Relaxed surfaces of BiAl7Ga8As16 (I-42m)

Miller indices refer to the conventional cell with roughly a = 11.5 Å, c = 11.5 Å. A slab's termination, or an adsorbate's site, needn't be the most stable one. Unless it was free, the lattice is the bulk crystal's, which may come from another functional.

A (101) slab (14 Al, 32 As, 2 Bi and 16 Ga atoms), relaxed in r2SCAN with the first 31 atoms held:
64
Lattice="9.9297 0 0 -3.3122 9.361 0 0 0 28.6925" pbc="T T F"
Ga -3.31 9.356 11.216
Al 6.624 2.337 11.286
As 9.08 2.327 11.303
As 5.796 4.648 11.27
Al 0.004 7.017 11.286
As 2.457 7.003 11.259
As -0.828 9.326 11.314
Ga 3.314 4.673 11.356
As 5.689 8.035 13.051
Al 3.369 1.182 13.285
As 5.825 1.175 13.297
Ga 0.002 3.567 13.279
Al 6.622 5.794 13.279
As -0.829 5.885 13.298
Ga 3.258 8.167 13.275
As 2.484 3.498 13.354
Ga 6.571 2.378 15.338
As -0.928 2.638 15.341
Al 3.316 4.676 15.34
As 5.77 4.706 15.338
Ga 0.064 6.978 15.342
As 2.526 6.999 15.342
Bi -3.305 9.356 15.34
As -0.502 9.356 15.34
As 2.483 3.499 17.326
Ga 3.376 1.182 17.402
As 5.838 1.171 17.383
Al 0.005 3.56 17.396
Ga 6.626 5.786 17.405
As -0.821 5.874 17.384
Al 3.267 8.166 17.402
Bi 3.198 4.508 6.989
As 2.583 0.148 7.109
As -0.725 2.46 7.117
As 5.951 4.778 7.069
As 2.514 7.187 7.065
Al 0.248 0.33 7.738
Ga 0.201 7.359 7.75
Ga 6.869 2.642 7.755
Ga 6.587 5.803 9.212
Al 3.283 8.131 9.202
As 5.76 8.14 9.213
Ga 3.284 1.138 9.267
As 5.778 1.115 9.304
Al -0.019 3.467 9.254
As -0.858 5.812 9.303
As 2.452 3.464 9.406
As 5.698 8.045 17.656
As 9.098 2.298 19.368
Ga 3.284 4.633 19.406
As 5.768 4.587 19.392
As 2.415 6.961 19.374
As -0.852 9.334 19.385
Al 6.625 2.274 19.472
Al -0.053 6.994 19.472
Ga 6.603 9.322 19.573
Al 3.555 1.505 20.908
Ga 0.243 3.832 20.917
Al 6.818 6.157 20.919
Ga 3.541 8.463 20.929
As 5.879 1.233 21.573
As 2.579 3.639 21.564
As -0.782 5.939 21.574
As 5.852 8.265 21.688

A (001) slab (14 Al, 32 As, 2 Bi and 16 Ga atoms), relaxed in r2SCAN:
64
Lattice="11.4638 0 0 0 11.4638 0 0 0 28.4268" pbc="T T F"
As 0.88 0.88 7.363
As 10.584 10.584 7.363
Ga 2.532 0.298 9.051
Ga 0.298 2.532 9.051
Ga 11.165 8.932 9.051
Ga 8.932 11.165 9.051
As 4.401 1.568 9.783
As 1.568 4.401 9.783
As 9.896 7.063 9.783
As 7.063 9.896 9.783
As 9.884 1.58 10.228
As 1.58 9.884 10.228
Bi 5.732 5.732 11.12
Al 5.732 0 11.157
Al 2.859 2.859 11.246
Al 0 5.732 11.157
Al 8.605 8.605 11.246
Al 0 0 11.551
Al 8.516 2.948 11.704
Al 2.948 8.516 11.704
As 7.023 1.412 12.782
As 1.474 1.474 12.818
As 4.229 4.229 12.838
As 10.052 4.441 12.782
As 1.412 7.023 12.782
As 7.235 7.235 12.838
As 9.99 9.99 12.818
As 4.441 10.052 12.782
Ga 8.576 0.048 14.174
Ga 11.416 2.887 14.174
Ga 0.048 8.576 14.174
Ga 2.887 11.416 14.174
Ga 5.684 2.845 14.253
Ga 2.845 5.684 14.253
Ga 8.619 5.78 14.253
Ga 5.78 8.619 14.253
As 4.32 1.291 15.644
As 9.961 1.503 15.589
As 1.291 4.32 15.644
As 7.206 4.258 15.609
As 10.173 7.144 15.644
As 4.258 7.206 15.609
As 1.503 9.961 15.589
As 7.144 10.173 15.644
Al 2.784 2.784 16.723
Al 8.68 8.68 16.723
Al 5.732 5.732 16.876
Al 8.591 2.873 17.18
Al 2.873 8.591 17.18
Bi 0 0 17.307
Al 5.732 0 17.27
Al 0 5.732 17.27
As 4.152 4.152 18.198
As 7.312 7.312 18.198
As 7.3 1.331 18.643
As 10.133 4.164 18.643
As 1.331 7.3 18.643
As 4.164 10.133 18.643
Ga 6.03 3.2 19.376
Ga 8.264 5.434 19.376
Ga 3.2 6.03 19.376
Ga 5.434 8.264 19.376
As 6.612 4.852 21.064
As 4.852 6.612 21.064

A (110) slab (14 Al, 32 As, 2 Bi and 16 Ga atoms), relaxed in r2SCAN with the first 31 atoms held:
64
Lattice="9.9297 0 0 -3.3052 9.3634 0 0 0 28.679" pbc="T T F"
Al 3.31 4.678 11.221
Al 6.621 2.341 11.283
As 9.075 2.324 11.257
As 5.788 4.649 11.309
Al 0.004 7.023 11.283
As 2.457 7.006 11.309
As -0.829 9.331 11.257
Al 6.622 9.36 11.345
As 2.377 3.36 13.047
Ga 3.307 1.11 13.274
As 5.789 1.21 13.296
Ga -0.054 3.488 13.274
As -0.786 5.862 13.296
Ga 6.681 5.873 13.278
As 5.796 8.193 13.343
Ga 3.314 8.255 13.278
Al 0 0 15.336
As 2.455 0.019 15.336
As -0.799 2.322 15.336
Al 6.674 2.308 15.336
Bi 3.312 4.682 15.336
As 6.116 4.681 15.336
Al -0.045 7.062 15.336
As 2.379 7.325 15.336
As 5.796 8.193 17.329
Ga 3.307 1.11 17.399
As 5.789 1.21 17.376
Ga -0.054 3.488 17.399
As -0.786 5.862 17.376
Ga 6.681 5.873 17.395
Ga 3.314 8.255 17.395
Bi 6.507 9.198 6.977
As 2.63 0.102 7.067
As -0.779 2.514 7.067
As 5.885 4.823 7.105
As 2.589 7.155 7.105
Al 6.828 2.683 7.745
Al 3.548 5.015 7.712
Al 0.257 7.332 7.745
Ga 3.273 1.128 9.203
Ga -0.026 3.462 9.203
As 2.458 3.475 9.216
As 5.761 1.138 9.291
As -0.844 5.812 9.291
Ga 6.589 5.818 9.26
Ga 3.293 8.15 9.26
As 5.764 8.147 9.395
As 2.386 3.372 17.652
As 9.026 2.275 19.374
As 5.756 4.655 19.362
As 2.474 6.977 19.362
As -0.859 9.268 19.374
Al 6.593 9.319 19.41
Al 6.563 2.323 19.464
Al 0.006 6.962 19.464
Al 3.284 4.642 19.565
Ga 3.504 1.472 20.908
Ga 0.221 3.794 20.908
Ga 6.858 6.182 20.891
Ga 3.546 8.525 20.891
As 5.878 8.309 21.549
As 5.834 1.266 21.57
As -0.748 5.922 21.57
As 2.53 3.576 21.67

A (211) slab (21 Al, 48 As, 3 Bi and 24 Ga atoms), relaxed in r2SCAN with the first 48 atoms held:
96
Lattice="9.9297 0 0 0.007 16.2165 0 0 0 29.6094" pbc="T T F"
Ga 0.057 0 11.83
As 2.519 0 11.851
As 2.455 4.069 11.858
Al 9.93 4.052 11.868
Ga 9.876 8.104 11.91
As 2.457 12.133 11.854
Al 9.933 12.16 11.868
As 2.377 8.106 12.171
As 5.684 2.287 12.887
As 5.689 13.925 12.886
Al 3.26 2.059 13.018
As 5.789 6.12 13.03
As 5.788 10.092 13.032
Ga 3.258 14.149 13.018
Ga 3.307 6.045 13.099
Al 3.31 10.161 13.094
As 9.102 4.035 14.179
Ga 6.619 4.121 14.205
Al 6.621 8.105 14.208
As 9.075 8.103 14.239
Ga 6.619 12.09 14.207
As 9.102 12.187 14.177
Bi 6.624 16.214 14.208
As 9.428 16.213 14.208
Al 9.927 6.044 15.326
Ga 9.932 10.17 15.319
As 2.519 2.039 15.385
Ga 0.057 2.058 15.395
As 2.476 6.063 15.417
As 2.484 10.149 15.407
Al 0.057 14.158 15.394
As 2.513 14.17 15.388
As 5.763 4.023 16.535
Al 3.309 4.051 16.548
Ga 3.369 8.107 16.51
As 5.831 8.107 16.532
Al 3.312 12.159 16.548
As 5.768 12.176 16.539
Ga 3.258 16.211 16.591
As 5.689 16.213 16.851
As 8.995 5.815 17.567
As 8.996 10.394 17.567
As 9.093 1.982 17.712
Ga 6.564 6.039 17.699
Al 6.573 10.165 17.699
As 9.102 14.226 17.71
Al 6.615 2.051 17.774
Ga 6.619 14.151 17.78
As 9.48 16.061 7.116
As 2.692 1.879 8.221
Ga 7.436 16.067 8.206
As 2.723 13.801 8.279
Al 0.398 1.507 8.73
Ga 0.488 14.387 8.767
As 5.892 4.163 9.248
As 6.025 12.034 9.252
Al 3.245 15.968 9.422
As 5.882 8.196 9.51
Bi 3.234 8.772 9.528
Ga 3.626 11.775 9.689
Ga 3.646 3.495 9.78
As 5.745 16.163 9.795
Ga 6.573 2.255 10.585
Ga 6.853 10.143 10.632
As 9.291 10.138 10.646
Al 6.576 13.902 10.617
As 9.07 2.032 10.736
Al 6.662 6.138 10.666
As 9.136 6.064 10.701
As 9.068 14.177 10.784
As 2.385 0.002 18.825
As 2.439 4.004 18.933
Ga 9.879 3.989 18.949
As 2.537 8.113 18.912
As 2.444 12.243 18.938
Ga 9.888 12.218 18.948
Al 9.868 16.214 18.863
Bi 9.645 8.104 19.109
Al 3.656 6.009 19.577
Ga 3.645 10.233 19.583
Ga 3.112 1.926 20.127
As 5.621 2.119 20.116
As 5.971 6.244 20.15
As 5.966 9.98 20.134
As 5.622 14.114 20.144
Al 3.138 14.311 20.137
Ga 6.558 0.01 20.647
Al 6.894 4.085 20.708
Al 6.901 12.145 20.682
As 8.863 16.209 21.184
As 9.231 4.211 21.346
As 9.232 12.005 21.342
Al 0.15 1.987 21.712
Ga 0.166 14.214 21.728
As 2.358 1.281 22.42
As 2.348 14.965 22.421
